Relaxed structures from a DFT study of the gas-phase protolysis Al(CH3)2Cl + HI → Al(CH3)2I + HCl

They can include metastable forms and fragments. Learned potentials proposed many of the starting structures.

The products' complex (1 Al, 2 C, 1 Cl, 7 H and 1 I atoms, singlet), relaxed in ωB97X-D3(BJ):
12
pbc="F F F"
Al -0.132 -0.24 -0.251
C -1.531 1.071 0.056
H -2.373 0.645 0.625
H -1.157 1.952 0.605
H -1.938 1.432 -0.904
C 1.703 0.132 -0.763
H 2.362 -0.731 -0.573
H 1.765 0.357 -1.842
H 2.113 1.002 -0.223
Cl 0.286 -0.956 2.245
I -0.949 -2.557 -0.82
H -0.15 -2.107 1.845
